Relaxed point defects in BiTa3O9 (P21/m)

Each is one defect in a periodic cell, named by the atoms that it adds and removes. Nearby atoms may have rearranged, and its site needn't be the most stable one. Unless it was free, the lattice is the bulk crystal's, which may come from another functional.

One O vacancy (Bi8O71Ta24, charge +2), loosely relaxed in r2SCAN:
103
Lattice="-0.3735 7.5445 8.2417 0.3735 7.5445 -8.2417 -10.7858 7.5445 -0.0111" pbc="T T T"
O -8.793 14.651 -7.228
O -0.544 8.022 -6.531
O -5.938 10.886 -6.503
Ta -2.273 7.505 -5.771
Ta -7.678 11.359 -5.781
Ta -2.274 11.357 -5.772
Ta -7.696 15.038 -5.774
O -2.793 9.431 -5.664
O -7.074 13.196 -5.463
Bi -4.976 9.433 -4.652
Bi -10.353 16.977 -4.609
O -3.733 7.253 -4.368
O -9.168 11.594 -4.403
O -3.734 11.609 -4.368
O -9.157 14.819 -4.374
O -1.246 7.817 -3.871
O -6.665 11.035 -3.881
O -1.246 11.046 -3.871
O -6.657 15.382 -3.872
Bi -0.065 5.641 -3.659
Bi -5.417 13.197 -3.597
O -8.807 9.432 -2.809
O -3.342 9.432 -2.797
O -8.799 16.976 -2.77
O -7.637 13.206 -2.585
O -2.194 5.66 -2.542
Ta -2.709 7.6 -2.481
Ta -8.126 11.277 -2.491
Ta -2.707 11.264 -2.48
O -2.194 13.203 -2.542
Ta -8.119 15.134 -2.475
O -4.456 14.655 -1.756
O -4.448 7.117 -1.749
O -4.448 11.746 -1.749
O -9.865 11.766 -1.718
O -9.853 14.69 -1.655
O -9.854 19.261 -1.654
O -1.624 3.324 -1.035
O -7.057 7.926 -1.031
O -1.564 8.003 -1.04
O -7.057 10.936 -1.031
O -1.564 10.86 -1.038
O -7.047 15.473 -1.018
O -7.047 18.479 -1.017
O -10.135 9.431 -0.165
O -4.91 9.431 -0.133
O -4.895 16.976 -0.14
Ta -5.377 3.773 -0.008
Ta -0.116 7.233 0.023
Ta -5.395 7.545 -0.008
Ta -10.76 7.652 -0.024
Ta -10.76 11.211 -0.023
Ta -5.395 11.317 -0.008
Ta -0.115 11.628 0.025
Ta -5.377 15.089 -0.007
O -5.871 5.658 0.123
O -5.871 13.205 0.122
O -0.679 5.547 0.174
O -0.678 13.314 0.176
O -3.714 4.159 1.009
O -3.717 7.163 1.001
O -3.717 11.7 1
O -9.167 11.756 1.015
O -3.714 14.704 1.009
O -9.194 14.845 0.977
O -9.194 19.106 0.977
O -0.917 3.295 1.712
O -6.326 7.969 1.736
O -0.925 8 1.658
O -6.326 10.894 1.734
O -0.924 10.861 1.66
O -6.313 15.521 1.738
Ta -2.666 7.508 2.471
O -8.581 9.431 2.539
Ta -8.069 11.369 2.468
Ta -2.668 11.355 2.471
Ta -8.053 15.048 2.461
O -3.145 9.431 2.574
O -8.54 16.975 2.597
O -1.97 5.664 2.783
O -7.447 13.211 2.779
O -1.969 13.199 2.782
Bi -5.38 9.429 3.592
Bi -10.709 16.978 3.626
O -9.541 14.812 3.839
O -4.116 7.247 3.855
O -9.531 11.587 3.868
O -4.115 11.617 3.855
O -1.612 7.815 4.366
O -7.033 11.025 4.369
O -1.612 11.047 4.366
O -7.039 15.372 4.36
Bi -0.438 5.68 4.583
Bi -5.792 13.211 4.644
O -3.734 9.432 5.415
O -8.01 13.202 5.657
Ta -3.092 7.598 5.757
Ta -8.493 11.275 5.767
Ta -3.092 11.265 5.758
Ta -8.499 15.131 5.75
O -4.829 11.752 6.486
O -10.238 14.641 6.523
O -1.997 7.994 7.207

One Ta vacancy (Bi8O72Ta23, charge -5), relaxed in r2SCAN:
103
Lattice="-0.3735 7.5445 8.2417 0.3735 7.5445 -8.2417 -10.7858 7.5445 -0.0111" pbc="T T T"
O -0.576 7.948 -6.562
O -5.93 10.879 -6.502
Ta -2.315 7.464 -5.812
O -2.767 9.426 -5.667
Ta -7.673 11.341 -5.748
Ta -2.28 11.353 -5.745
Ta -7.723 15.053 -5.684
O -7.101 13.195 -5.441
Bi -4.968 9.432 -4.658
O -9.321 14.795 -4.623
Bi -10.323 16.901 -4.501
O -3.745 7.262 -4.371
O -9.135 11.555 -4.391
O -3.721 11.556 -4.366
O -6.525 15.389 -4.042
O -6.673 10.9 -3.905
O -1.215 7.82 -3.797
O -1.222 11.052 -3.835
Bi 0.157 5.857 -3.477
Bi -5.668 13.457 -3.48
O -8.802 9.373 -2.84
O -3.357 9.427 -2.792
O -8.957 17.06 -2.824
O -7.59 13.065 -2.575
O -2.238 13.215 -2.58
O -2.226 5.665 -2.543
Ta -2.727 7.587 -2.457
Ta -8.086 11.266 -2.474
Ta -2.77 11.295 -2.501
O -4.485 7.096 -1.775
O -10.086 14.644 -1.809
O -4.495 14.663 -1.794
O -9.842 11.707 -1.723
O -4.455 11.72 -1.693
O -9.85 19.365 -1.728
O -7.035 7.922 -1.059
O -1.665 3.398 -1.023
O -7.039 10.834 -0.995
O -1.653 10.972 -1.035
O -7.071 15.481 -0.952
O -7.053 18.461 -1
O -1.733 7.945 -0.945
O -10.302 9.444 -0.144
O -4.863 9.41 -0.131
Ta -10.702 15.103 -0.142
Ta -5.583 15.146 -0.113
O -10.31 17.002 -0.147
O -4.859 17.002 -0.135
Ta -0.019 3.813 0.01
Ta -10.739 7.574 0.019
Ta -5.399 7.556 0.013
Ta -5.405 11.326 0.015
Ta -10.783 18.896 -0.022
O -5.86 5.657 0.125
O -5.868 13.166 0.14
O -0.491 5.661 0.172
O -0.478 13.219 0.155
O -9.051 7.218 0.937
O -3.723 4.159 1.027
O -3.712 7.151 1.001
O -9.112 11.696 1.009
O -3.725 11.659 1.039
O -9.109 14.681 0.979
O -3.706 14.683 1
O -9.106 19.226 1.006
O -0.939 3.367 1.71
O -6.339 7.985 1.666
O -6.332 10.874 1.74
O -0.901 10.915 1.743
O -0.893 7.983 1.754
O -6.305 15.547 1.779
Ta -2.604 7.512 2.445
Ta -8.048 15.03 2.447
O -3.122 9.429 2.548
Ta -8.063 11.371 2.492
Ta -2.634 11.385 2.508
O -8.588 16.946 2.517
O -8.553 9.446 2.598
O -2.016 5.656 2.82
O -7.379 13.199 2.775
O -2.027 13.206 2.804
Bi -5.349 9.342 3.548
Bi -10.728 16.973 3.593
O -4.101 7.326 3.839
O -9.509 11.676 3.844
O -9.516 14.773 3.826
O -4.109 11.645 3.871
O -1.614 7.831 4.386
O -7.03 11.011 4.383
O -1.659 10.951 4.38
O -7.019 15.361 4.36
Bi -0.407 5.633 4.671
Bi -5.828 13.202 4.681
O -3.774 9.442 5.453
Ta -3.108 7.613 5.744
Ta -8.519 11.14 5.745
Ta -3.076 11.289 5.721
O -7.983 13.19 5.65
Ta -8.503 15.103 5.737
O -4.846 11.747 6.485
O -10.243 14.636 6.473
O -2.009 7.924 7.187
Ta -5.756 11.298 8.219

One Ta vacancy (Bi8O72Ta23, charge -4, atomic moments summing to 0.8 μB), loosely relaxed in r2SCAN:
103
Lattice="-0.3735 7.5445 8.2417 0.3735 7.5445 -8.2417 -10.7858 7.5445 -0.0111" pbc="T T T"
O -0.569 7.946 -6.55
O -5.935 10.874 -6.511
Ta -2.281 7.468 -5.774
Ta -2.283 11.351 -5.753
O -2.763 9.416 -5.658
Ta -7.673 11.349 -5.749
Ta -7.719 15.056 -5.67
O -7.082 13.197 -5.442
Bi -4.963 9.448 -4.637
O -9.317 14.793 -4.619
Bi -10.31 16.906 -4.499
O -3.746 7.263 -4.37
O -9.128 11.57 -4.384
O -3.728 11.555 -4.371
O -6.517 15.387 -4.036
O -6.663 10.921 -3.899
O -1.231 7.818 -3.813
O -1.229 11.049 -3.847
Bi -10.621 13.409 -3.469
Bi -5.662 13.447 -3.497
O -8.79 9.388 -2.839
O -3.37 9.428 -2.789
O -8.952 17.065 -2.823
O -2.226 13.213 -2.587
O -2.232 5.664 -2.544
Ta -8.08 11.287 -2.474
Ta -2.76 11.296 -2.503
O -7.572 13.087 -2.549
Ta -2.739 7.583 -2.45
O -4.489 7.091 -1.761
O -4.455 14.637 -1.757
O -10.085 14.653 -1.807
O -9.839 11.716 -1.725
O -4.45 11.727 -1.686
O -9.864 19.377 -1.737
O -7.026 7.931 -1.06
O -1.661 3.4 -1.027
O -7.034 10.84 -0.992
O -1.655 10.971 -1.035
O -7.054 15.436 -0.984
O -7.08 18.447 -1.004
O -1.739 7.949 -0.949
O -4.985 16.938 -0.204
O -10.301 9.447 -0.137
O -4.854 9.414 -0.137
Ta -10.706 15.115 -0.145
O -10.309 17.009 -0.141
Ta -0.019 3.825 0.01
Ta -10.719 7.581 0.02
Ta -5.408 7.551 0.019
Ta -5.394 11.279 0.004
Ta -0.001 11.364 -0.009
Ta -5.425 15.062 -0.023
O -5.892 5.641 0.117
O -5.92 13.189 0.112
O -0.488 5.665 0.178
O -0.477 13.224 0.16
O -9.042 7.219 0.944
O -3.746 4.089 1.005
O -3.729 7.133 0.998
O -9.111 11.7 1.006
O -3.754 11.697 1.044
O -9.093 14.698 0.966
O -3.697 14.688 1.011
O -9.109 19.232 1.011
O -0.944 3.368 1.708
O -6.336 7.986 1.657
O -6.329 10.879 1.73
O -0.912 10.918 1.742
O -0.9 7.983 1.751
O -6.288 15.516 1.768
Ta -2.613 7.511 2.44
Ta -8.048 15.035 2.448
O -3.143 9.432 2.528
Ta -8.06 11.372 2.484
Ta -2.645 11.382 2.506
O -8.571 16.952 2.522
O -8.549 9.448 2.601
O -2.039 5.654 2.805
O -7.376 13.201 2.776
O -2.03 13.202 2.809
Bi -5.348 9.345 3.574
Bi -10.728 16.977 3.588
O -4.1 7.327 3.844
O -9.512 11.68 3.837
O -9.511 14.779 3.825
O -4.116 11.638 3.874
O -1.613 7.837 4.373
O -1.67 10.949 4.373
O -7.031 11.021 4.382
O -7.014 15.364 4.357
Bi -0.4 5.629 4.664
Bi -5.841 13.203 4.67
O -3.78 9.437 5.46
Ta -3.087 7.614 5.742
Ta -8.534 11.154 5.734
Ta -3.081 11.29 5.726
O -7.985 13.199 5.652
Ta -8.5 15.117 5.735
O -4.854 11.735 6.496
O -10.24 14.643 6.471
O -1.999 7.927 7.19
Ta -5.791 11.327 8.212

One Bi vacancy (Bi7O72Ta24, charge -3), loosely relaxed in r2SCAN:
103
Lattice="-0.3735 7.5445 8.2417 0.3735 7.5445 -8.2417 -10.7858 7.5445 -0.0111" pbc="T T T"
O -8.772 14.726 -7.227
O -0.62 7.926 -6.636
O -5.949 10.861 -6.507
Ta -7.68 11.38 -5.778
Ta -2.225 7.53 -5.724
Ta -2.224 11.326 -5.723
Ta -7.753 15.073 -5.72
O -2.812 9.429 -5.643
O -7.006 13.196 -5.47
Bi -4.968 9.43 -4.665
O -3.813 7.271 -4.374
O -9.15 11.601 -4.4
O -3.813 11.586 -4.374
O -9.072 14.654 -4.343
O -1.324 7.736 -3.858
O -6.656 11.028 -3.876
O -1.323 11.123 -3.858
O -6.615 15.354 -3.847
Bi -0.033 5.763 -3.593
Bi -5.455 13.182 -3.626
O -8.768 9.429 -2.83
O -3.39 9.429 -2.798
O -8.607 16.973 -2.734
O -2.269 5.639 -2.556
O -2.267 13.219 -2.556
Ta -2.754 7.584 -2.494
Ta -8.118 11.282 -2.483
Ta -2.757 11.274 -2.494
O -7.563 13.175 -2.548
Ta -8.122 15.161 -2.49
O -9.854 11.766 -1.783
O -9.867 14.658 -1.771
O -9.867 19.291 -1.771
O -4.506 7.109 -1.745
O -4.504 11.749 -1.742
O -4.466 14.669 -1.733
O -1.647 3.362 -1.067
O -1.681 7.919 -1.014
O -7.075 7.952 -1.001
O -7.075 10.906 -1
O -1.681 10.939 -1.014
O -7.053 15.409 -0.987
O -7.054 18.536 -0.986
O -10.264 9.433 -0.221
O -10.286 16.975 -0.181
O -4.906 9.429 -0.115
O -4.898 16.974 -0.142
Ta -0.002 0.028 -0.017
Ta -5.363 3.777 0.01
Ta -0.005 3.765 -0.015
Ta -5.418 7.544 0.021
Ta -0.009 7.559 -0.018
Ta -5.417 11.315 0.022
Ta -0.015 11.319 -0.017
Ta -5.362 15.082 0.01
O -5.871 5.659 0.143
O -0.462 5.664 0.071
O -5.871 13.198 0.145
O -0.462 13.198 0.071
O -3.715 7.164 0.99
O -9.143 11.677 1.015
O -3.715 11.694 0.991
O -9.131 14.706 0.994
O -9.13 19.241 0.993
O -3.749 4.146 1.077
O -3.748 14.712 1.076
O -0.992 3.389 1.606
O -0.916 7.979 1.721
O -0.915 10.88 1.721
O -6.323 15.542 1.734
O -6.308 7.927 1.753
O -6.306 10.93 1.755
Ta -2.659 7.493 2.471
O -3.174 9.429 2.544
Ta -8.127 11.331 2.523
Ta -2.658 11.364 2.471
Ta -8.053 15.021 2.464
O -8.388 9.43 2.604
O -8.563 16.973 2.559
O -2.005 5.666 2.785
O -7.38 13.206 2.771
O -2.004 13.192 2.786
Bi -5.41 9.431 3.534
Bi -10.713 16.973 3.605
O -4.132 7.253 3.835
O -4.132 11.603 3.835
O -9.522 14.802 3.842
O -9.445 11.747 3.898
O -1.645 7.851 4.357
O -6.989 11.046 4.396
O -1.644 11.008 4.358
O -7.028 15.373 4.366
Bi -0.409 5.547 4.649
Bi -5.827 13.227 4.618
O -3.798 9.429 5.408
Ta -3.111 7.6 5.728
Ta -3.112 11.257 5.729
O -7.937 13.228 5.694
Ta -8.495 11.241 5.753
Ta -8.493 15.121 5.758
O -4.84 11.734 6.509
O -10.228 14.639 6.461
O -2.022 7.953 7.174

One interstitial O atom (Bi8O73Ta24, charge -2), loosely relaxed in r2SCAN:
105
Lattice="-0.3735 7.5445 8.2417 0.3735 7.5445 -8.2417 -10.7858 7.5445 -0.0111" pbc="T T T"
Ta -4.995 11.32 -8.218
O -8.786 14.717 -7.22
O -0.578 7.971 -6.493
O -5.941 10.884 -6.484
Ta -2.304 7.49 -5.77
Ta -7.699 11.337 -5.766
Ta -7.7 15.066 -5.766
O -2.826 9.418 -5.696
Ta -2.29 11.332 -5.742
O -7.072 13.201 -5.449
Bi -5.079 9.34 -4.726
Bi -10.346 16.917 -4.648
O -3.821 7.258 -4.397
O -9.161 11.612 -4.376
O -3.769 11.623 -4.418
O -9.161 14.791 -4.375
O -1.304 7.798 -3.865
O -6.671 11.021 -3.865
O -1.283 11.006 -3.894
O -6.671 15.381 -3.866
Bi -0.092 5.657 -3.552
Bi -5.408 13.203 -3.6
O -3.38 9.431 -2.824
O -8.772 9.461 -2.718
O -8.772 16.943 -2.718
O -2.278 5.657 -2.591
O -7.595 13.201 -2.555
O -2.303 13.202 -2.628
Ta -2.753 7.619 -2.47
Ta -8.121 11.283 -2.481
Ta -2.746 11.3 -2.506
Ta -8.121 15.121 -2.481
O -4.496 11.728 -1.752
O -9.89 11.769 -1.783
O -9.89 14.634 -1.783
O -4.497 14.675 -1.753
O -4.47 7.142 -1.705
O -9.848 19.292 -1.69
O -1.661 3.427 -1.011
O -7.044 7.899 -0.994
O -1.661 7.887 -1.012
O -7.04 10.913 -1.035
O -1.705 10.967 -1.015
O -7.04 15.491 -1.035
O -7.043 18.505 -0.994
O -10.399 9.4 -0.186
O -10.399 17.004 -0.187
O -4.907 9.431 -0.089
O -4.906 16.974 -0.09
Ta -5.368 7.543 0.023
Ta -10.75 11.303 -0.006
Ta -5.435 11.315 0.034
Ta -0.032 11.342 -0.018
Ta -10.75 15.103 -0.005
Ta -5.435 15.093 0.034
Ta -0.032 15.063 -0.017
O -5.908 13.202 0.095
O -5.869 5.658 0.173
O -0.388 5.657 0.195
O -0.566 13.202 0.176
O -8.983 11.435 0.808
O -8.983 14.968 0.808
O -3.702 4.156 1.008
O -3.703 7.159 1.008
O -3.748 11.717 1.01
O -3.748 14.686 1.01
O -9.159 19.23 1.022
O -6.376 10.896 1.739
O -0.951 10.888 1.748
O -6.377 15.508 1.738
O -0.883 3.353 1.761
O -6.315 7.976 1.757
O -0.883 7.961 1.76
Ta -2.664 7.527 2.5
O -3.199 9.442 2.545
Ta -2.676 11.368 2.472
Ta -8.183 11.547 2.497
Ta -8.183 14.857 2.497
O -8.57 9.445 2.589
O -9.359 13.202 2.577
O -8.57 16.959 2.588
O -1.98 5.657 2.748
O -7.011 13.202 2.716
O -2.055 13.201 2.806
Bi -5.452 9.518 3.515
Bi -10.718 17.029 3.595
O -4.142 7.234 3.823
O -4.195 11.601 3.845
O -9.608 11.343 3.96
O -9.608 15.059 3.96
Bi -0.212 5.659 4.245
O -1.657 7.853 4.347
O -7.076 11.062 4.357
O -1.677 11.059 4.376
O -7.077 15.341 4.356
Bi -5.796 13.203 4.587
O -3.753 9.428 5.418
O -8.129 13.202 5.55
Ta -3.12 7.56 5.735
Ta -8.523 11.247 5.801
Ta -3.125 11.238 5.773
Ta -8.524 15.157 5.8
O -4.843 11.717 6.536
O -10.221 14.656 6.553
O -2.079 7.892 7.226

One interstitial O atom (Bi8O73Ta24, charge -1, atomic moments summing to 0.9 μB), loosely relaxed in r2SCAN:
105
Lattice="-0.3735 7.5445 8.2417 0.3735 7.5445 -8.2417 -10.7858 7.5445 -0.0111" pbc="T T T"
Ta -5.007 11.316 -8.229
O -8.776 14.723 -7.245
O -0.563 7.976 -6.495
O -5.945 10.88 -6.486
Ta -2.295 7.494 -5.768
Ta -7.708 11.331 -5.779
Ta -7.708 15.072 -5.779
O -2.805 9.425 -5.673
Ta -2.288 11.345 -5.746
O -7.088 13.202 -5.46
Bi -5.065 9.368 -4.706
Bi -10.336 16.954 -4.642
O -3.798 7.258 -4.388
O -9.169 11.585 -4.395
O -3.766 11.617 -4.392
O -9.169 14.818 -4.395
O -1.283 7.813 -3.864
O -6.67 11.025 -3.876
O -1.269 11.04 -3.863
O -6.671 15.378 -3.876
Bi -0.075 5.657 -3.573
Bi -5.456 13.202 -3.641
O -8.778 9.438 -2.767
O -3.382 9.429 -2.82
O -8.778 16.966 -2.767
O -2.252 5.657 -2.586
O -7.627 13.202 -2.588
O -2.229 13.201 -2.593
Ta -2.74 7.608 -2.477
Ta -8.132 11.271 -2.488
Ta -2.782 11.272 -2.481
Ta -8.133 15.133 -2.489
O -9.893 11.756 -1.796
O -9.893 14.648 -1.795
O -4.457 7.147 -1.704
O -4.494 11.754 -1.741
O -4.495 14.649 -1.741
O -9.873 19.3 -1.726
O -1.668 3.407 -1.01
O -7.053 7.918 -0.997
O -1.668 7.907 -1.01
O -7.041 10.921 -1.045
O -1.713 10.952 -1.008
O -7.041 15.483 -1.046
O -7.052 18.487 -0.997
O -10.372 9.405 -0.203
O -10.371 16.999 -0.202
O -4.911 9.436 -0.1
O -4.911 16.969 -0.099
Ta -5.38 7.547 0.012
Ta -10.771 11.299 -0.018
Ta -5.438 11.315 0.04
Ta -0.036 11.329 -0.013
Ta -10.771 15.105 -0.018
Ta -5.437 15.092 0.04
Ta -0.036 15.075 -0.014
O -0.4 5.657 0.15
O -5.916 13.202 0.125
O -0.547 13.201 0.147
O -5.871 5.658 0.153
O -8.989 11.464 0.804
O -8.989 14.94 0.804
O -3.717 4.155 1.021
O -3.717 7.16 1.02
O -3.747 11.705 1.014
O -3.747 14.699 1.014
O -9.149 19.224 0.997
O -0.895 3.357 1.745
O -0.895 7.957 1.745
O -6.363 10.89 1.744
O -0.937 10.882 1.747
O -6.364 15.514 1.744
O -6.319 7.979 1.756
O -9.352 13.202 2.363
Ta -2.662 7.514 2.496
Ta -2.668 11.364 2.474
Ta -8.146 11.513 2.484
Ta -8.146 14.89 2.485
O -3.178 9.434 2.569
O -8.578 9.46 2.581
O -8.578 16.943 2.581
O -2.011 5.657 2.797
O -7.047 13.202 2.789
O -2.044 13.201 2.803
Bi -5.44 9.491 3.535
Bi -10.709 16.993 3.6
O -4.14 7.241 3.849
O -9.562 11.49 3.929
O -4.171 11.601 3.853
O -9.561 14.913 3.93
O -1.642 7.818 4.379
O -7.06 11.048 4.366
O -1.656 11.045 4.377
O -7.06 15.356 4.366
Bi -0.498 5.657 4.595
Bi -5.778 13.202 4.628
O -3.755 9.43 5.422
O -8.053 13.202 5.626
Ta -3.156 7.587 5.76
Ta -8.512 11.266 5.788
Ta -3.113 11.25 5.766
Ta -8.513 15.138 5.788
O -4.83 11.712 6.538
O -10.247 14.648 6.516
O -2.086 7.906 7.233

One interstitial Ta atom (Bi8O72Ta25, charge +5), loosely relaxed in r2SCAN:
105
Lattice="-0.3735 7.5445 8.2417 0.3735 7.5445 -8.2417 -10.7858 7.5445 -0.0111" pbc="T T T"
O -0.519 8 -6.534
O -5.905 10.868 -6.515
Ta -2.279 7.5 -5.794
Ta -7.639 11.308 -5.802
Ta -2.279 11.36 -5.796
O -2.76 9.43 -5.671
Ta -7.668 14.876 -5.595
O -6.94 13.156 -5.472
Bi -10.408 16.971 -4.674
Bi -4.932 9.43 -4.619
O -3.726 7.261 -4.382
O -9.123 11.611 -4.396
O -3.727 11.6 -4.383
O -9.188 14.776 -4.4
O -1.237 7.83 -3.853
O -6.627 11.022 -3.856
O -1.236 11.03 -3.854
O -6.67 15.374 -3.911
Bi -0.072 5.65 -3.598
Bi -5.331 13.15 -3.548
O -8.783 9.43 -2.861
O -3.346 9.431 -2.783
O -8.747 16.975 -2.849
Ta -8.159 11.313 -2.587
O -7.586 13.193 -2.561
O -2.212 5.653 -2.545
Ta -2.674 7.614 -2.485
Ta -2.673 11.248 -2.485
O -2.213 13.207 -2.545
Ta -8.129 15.144 -2.443
O -4.487 7.126 -1.788
O -4.487 11.735 -1.789
O -9.873 11.76 -1.771
O -4.438 14.647 -1.741
O -9.856 14.657 -1.731
O -9.856 19.292 -1.732
O -1.577 3.312 -1.014
O -1.638 7.908 -0.985
O -1.637 10.952 -0.985
O -7.055 15.482 -1.01
O -7.055 18.467 -1.008
O -7.267 8.105 -0.934
O -7.267 10.756 -0.936
O -9.859 9.43 -0.163
O -5.015 9.43 -0.24
O -4.906 16.974 -0.182
Ta -5.328 11.365 -0.05
O -10.211 16.974 -0.132
Ta -0.005 3.875 0.001
Ta -5.328 7.492 -0.049
Ta -0.006 14.985 0.001
Ta -10.744 15.141 0.007
Ta -5.374 15.094 -0.012
Ta -10.744 18.806 0.006
O -5.919 5.673 0.062
O -5.919 13.187 0.062
O -0.425 5.65 0.192
O -0.425 13.209 0.192
Ta -8.009 9.433 0.442
O -3.713 4.175 0.986
O -9.011 7.384 0.964
O -9.012 11.478 0.964
O -9.098 14.681 1.011
O -3.713 14.684 0.987
O -9.098 19.267 1.01
O -3.824 7.204 1.071
O -3.823 11.656 1.071
O -6.585 8.127 1.499
O -6.583 10.732 1.499
O -0.892 3.315 1.709
O -0.927 7.974 1.726
O -0.927 10.886 1.726
O -6.279 15.536 1.726
O -8.574 9.429 2.433
Ta -8.012 15.096 2.44
Ta -2.634 7.498 2.503
Ta -2.634 11.363 2.503
O -8.559 16.974 2.548
O -3.144 9.43 2.611
Ta -8.041 11.526 2.642
O -2.012 5.655 2.794
O -7.313 13.247 2.769
O -2.011 13.205 2.794
Bi -10.741 16.974 3.637
Bi -5.223 9.43 3.708
O -9.56 11.628 3.841
O -9.496 14.793 3.846
O -4.121 7.279 3.894
O -4.121 11.582 3.895
O -7.044 11.032 4.329
O -1.625 7.824 4.374
O -1.625 11.037 4.374
O -7.001 15.381 4.386
Bi -0.446 5.67 4.643
Bi -5.704 13.257 4.694
O -3.754 9.431 5.457
O -7.959 13.211 5.681
Ta -8.532 15.093 5.654
Ta -3.071 7.589 5.797
Ta -8.501 11.261 5.8
Ta -3.072 11.273 5.798
O -4.812 11.758 6.501
O -10.245 14.643 6.471
O -1.95 8.003 7.227
Ta -5.747 11.304 8.23

One interstitial Bi atom (Bi9O72Ta24, charge +5), loosely relaxed in r2SCAN:
105
Lattice="-0.3735 7.5445 8.2417 0.3735 7.5445 -8.2417 -10.7858 7.5445 -0.0111" pbc="T T T"
O -0.532 7.996 -6.52
O -5.908 10.856 -6.526
Ta -2.293 7.496 -5.793
Ta -7.633 11.3 -5.813
Ta -2.293 11.363 -5.793
O -2.761 9.43 -5.664
Ta -7.696 14.852 -5.604
O -6.94 13.146 -5.463
Bi -10.416 16.974 -4.687
Bi -4.936 9.43 -4.603
O -3.728 7.264 -4.381
O -9.131 11.615 -4.404
O -3.728 11.595 -4.382
O -9.193 14.769 -4.381
O -6.636 11.022 -3.881
O -6.672 15.367 -3.911
O -1.232 7.827 -3.848
O -1.231 11.033 -3.848
Bi -0.093 5.658 -3.601
Bi -5.343 13.162 -3.562
O -8.742 16.975 -2.857
O -8.747 9.43 -2.798
O -3.35 9.431 -2.777
Ta -8.182 11.326 -2.62
O -7.582 13.203 -2.575
O -2.218 5.651 -2.546
Ta -2.663 7.612 -2.483
Ta -2.661 11.249 -2.484
O -2.218 13.21 -2.547
Ta -8.126 15.147 -2.44
O -4.472 7.118 -1.79
O -4.472 11.743 -1.791
O -4.451 14.646 -1.752
O -9.867 11.762 -1.75
O -9.852 14.661 -1.719
O -9.853 19.287 -1.72
O -1.603 3.315 -1.011
O -1.638 7.922 -0.981
O -7.172 7.995 -0.994
O -7.172 10.865 -0.994
O -1.638 10.938 -0.981
O -7.052 15.487 -1.004
O -7.053 18.462 -1.004
O -9.982 9.43 -0.162
O -5.035 9.43 -0.184
O -4.883 16.974 -0.184
Ta -5.278 7.467 -0.054
Ta -5.276 11.391 -0.055
O -10.218 16.974 -0.125
Ta -0.039 3.89 0.007
Ta -0.039 14.968 0.009
Ta -10.744 15.137 0.009
Ta -5.369 15.102 -0.018
Ta -10.744 18.811 0.009
O -5.895 5.663 0.085
O -5.895 13.196 0.085
O -0.482 5.668 0.186
O -0.483 13.191 0.187
Bi -7.947 9.429 0.393
O -3.709 4.175 0.98
O -3.757 7.177 1.043
O -9.078 7.271 1.008
O -9.078 11.589 1.008
O -3.757 11.682 1.043
O -9.1 14.674 1.007
O -3.71 14.684 0.981
O -9.099 19.275 1.006
O -6.529 8.062 1.545
O -6.53 10.798 1.544
O -0.905 3.319 1.722
O -6.282 15.549 1.715
O -0.903 7.994 1.759
O -0.902 10.866 1.759
Ta -8.006 15.104 2.43
Ta -2.628 7.501 2.509
O -8.583 9.431 2.486
Ta -2.626 11.359 2.509
O -8.584 16.974 2.541
O -3.15 9.43 2.595
Ta -8.069 11.555 2.639
O -2.005 5.655 2.805
O -2.005 13.204 2.806
O -7.313 13.259 2.779
Bi -10.782 16.973 3.599
Bi -5.264 9.43 3.679
O -9.505 14.79 3.837
O -4.123 7.277 3.878
O -9.567 11.636 3.861
O -4.124 11.583 3.878
O -7.044 11.037 4.332
O -1.629 7.831 4.379
O -1.63 11.029 4.38
O -7.01 15.383 4.362
Bi -0.467 5.659 4.642
Bi -5.719 13.244 4.68
O -3.767 9.43 5.442
Ta -8.555 15.078 5.622
O -7.956 13.201 5.667
Ta -3.087 7.595 5.79
Ta -8.499 11.258 5.802
Ta -3.087 11.267 5.791
O -4.825 11.759 6.489
O -10.241 14.642 6.492
O -1.976 8 7.23
Ta -5.742 11.299 8.222
